Relaxed structures: Fm-3m Rb2PtCl6(100) on R-3c Al2O3(01-12)

1 cell of Rb2PtCl6(100) on 2 of Al2O3(01-12), with [01-1] along [20-2-1]; the film is strained by +4.0% and −3.4% in the plane and +0.4% along its normal. The learned potential PET-MAD placed the film on the substrate, for up to three pairs of terminations. DFT then relaxed up to 6 Å on each side of the interface, with the rest of the substrate held and the rest of the film rigid, and the same atoms of each slab alone.

The interface (40 Al, 24 Cl, 60 O, 4 Pt and 8 Rb atoms), relaxed in r2SCAN+rVV10:
136
Lattice="4.7491 5.1145 0 -4.7491 5.1145 0 0 0 51.2" pbc="T T F"
O -0.766 3.574 6.762
O -1.608 6.132 6.76
O 3.141 6.132 6.76
O -0.766 8.689 6.762
Al -2.239 2.68 7.169
Al -0.135 5.237 7.169
Al 4.614 5.237 7.169
Al -2.239 7.795 7.169
O 0.93 1.597 7.675
O -3.304 4.154 7.675
O 1.445 4.154 7.675
O 0.93 6.712 7.675
Al -2.392 5.589 8.45
Al 2.357 5.589 8.45
Al 0.019 3.032 8.451
Al 0.019 8.146 8.451
O -1.639 2.291 8.899
O -0.735 4.849 8.9
O 4.014 4.849 8.9
O -1.639 7.406 8.899
O 0.736 3.118 10.177
O -3.111 5.676 10.176
O 1.638 5.676 10.176
O 0.736 8.232 10.177
Al -0.001 4.905 10.563
Al -2.373 7.463 10.562
Al 2.376 7.462 10.562
Al -0.001 10.02 10.563
O -0.92 1.233 11.27
O -1.454 3.791 11.27
O 3.295 3.791 11.27
O -0.92 6.348 11.27
Al 0 2.676 11.978
Al -2.375 5.233 11.978
Al 2.375 5.233 11.978
Al 0 7.79 11.978
O 1.647 1.909 12.333
O -4.022 4.466 12.333
O 0.727 4.466 12.333
O 1.647 7.023 12.333
O -0.727 2.763 13.678
O -1.647 5.32 13.678
O 3.102 5.32 13.678
O -0.727 7.878 13.678
Al 0 4.553 14.034
Al -2.374 7.11 14.034
Al 2.374 7.11 14.034
Al 0 9.668 14.034
O 1.454 3.438 14.742
O -3.829 5.995 14.742
O 0.92 5.995 14.742
O 1.454 8.553 14.742
Al 0 2.323 15.45
Al -2.374 4.881 15.45
Al 2.374 4.881 15.45
Al 0 7.438 15.45
O -0.727 4.114 15.805
O -1.647 6.671 15.805
O 3.102 6.671 15.805
O -0.727 9.228 15.805
O 0.727 2.411 17.15
O -3.102 4.968 17.15
O 1.647 4.968 17.15
O 0.727 7.525 17.15
Al 0 4.201 17.506
Al -2.374 6.758 17.506
Al 2.374 6.758 17.506
Al 0 9.315 17.506
O -1.454 3.082 18.202
O -0.92 5.641 18.199
O 3.828 5.642 18.199
O -1.455 8.199 18.198
Al -0.003 1.965 18.921
Al -2.374 4.524 18.907
Al 2.37 4.526 18.905
Al 0.001 7.082 18.909
O 0.731 3.753 19.304
O -3.111 6.31 19.303
O 1.644 6.317 19.305
O 0.736 8.871 19.302
O -0.722 2.013 20.603
O -1.655 4.57 20.575
O 3.12 4.585 20.564
O -0.739 7.144 20.57
Al -0.009 3.81 21.025
Al -2.401 6.391 21.022
Al 2.379 6.409 21.027
Al 0.025 8.963 21.02
O 1.439 2.719 21.781
O -3.822 5.272 21.815
O 0.929 5.267 21.768
O 1.437 7.83 21.804
Al 2.478 4.181 22.235
Al -2.249 4.207 22.322
Al -0.125 6.743 22.279
Al -0.118 1.643 22.432
O -0.784 3.312 22.717
O 3.124 5.833 22.739
O -1.597 5.867 22.689
O -0.783 8.418 22.714
Cl 1.134 1.568 24.844
Rb 3.499 4.262 25.302
Cl 0.828 4.074 27.111
Cl -1.412 1.718 27.166
Pt 0.919 1.747 27.207
Cl -1.498 6.907 27.342
Cl -3.722 4.532 27.387
Cl 0.845 1.857 29.522
Rb -1.423 4.367 29.695
Rb 3.271 4.351 29.701
Cl 0.941 6.906 29.837
Cl -1.491 1.773 32.167
Cl -3.803 4.132 32.166
Cl 0.914 4.57 32.165
Cl -1.4 6.921 32.167
Pt 0.93 6.908 32.167
Cl 0.927 6.908 34.5
Rb -1.447 4.352 34.637
Rb 3.302 4.35 34.632
Cl 0.927 1.794 34.769
Cl -1.4 1.806 37.102
Pt 0.93 1.794 37.102
Cl 0.946 4.132 37.101
Cl -3.835 4.57 37.101
Cl -1.491 6.888 37.103
Cl 0.93 1.792 39.438
Rb -1.447 4.347 39.56
Rb 3.304 4.353 39.615
Cl 0.931 6.909 39.779
Cl -1.481 1.831 42.098
Cl 0.993 4.572 42.08
Cl -1.408 6.862 42.09
Pt 0.931 6.909 42.11
Cl 0.871 9.244 42.081
Rb -1.446 4.349 44.138
Cl 0.918 6.911 44.465

The strained slab of Fm-3m Rb2PtCl6(100) alone (24 Cl, 4 Pt and 8 Rb atoms), relaxed in r2SCAN+rVV10:
36
Lattice="4.7491 5.1145 0 -4.7491 5.1145 0 0 0 33.6" pbc="T T F"
Cl 0.863 1.771 6.997
Rb 3.24 4.327 7.296
Pt 0.864 1.772 9.341
Cl -1.47 1.712 9.368
Cl 0.79 4.106 9.368
Cl -3.81 4.552 9.369
Cl -1.551 6.945 9.366
Cl 0.865 1.773 11.67
Rb -1.51 4.331 11.829
Rb 3.238 4.331 11.871
Cl 0.865 6.888 12.001
Cl -1.555 1.754 14.334
Cl 0.849 4.55 14.332
Cl -1.465 6.901 14.333
Pt 0.865 6.888 14.333
Cl 0.881 9.227 14.332
Cl 0.862 6.888 16.666
Rb -1.512 4.332 16.803
Rb 3.237 4.331 16.798
Cl 0.863 1.774 16.935
Cl -1.465 1.786 19.268
Pt 0.865 1.774 19.268
Cl 0.881 4.112 19.267
Cl -3.9 4.55 19.267
Cl -1.555 6.868 19.269
Cl 0.866 1.772 21.604
Rb -1.512 4.327 21.726
Rb 3.24 4.333 21.781
Cl 0.866 6.89 21.946
Cl 0.929 4.552 24.246
Cl 0.807 9.224 24.247
Cl -1.545 1.811 24.264
Cl -1.473 6.843 24.256
Pt 0.866 6.889 24.276
Rb -1.511 4.329 26.304
Cl 0.853 6.891 26.631
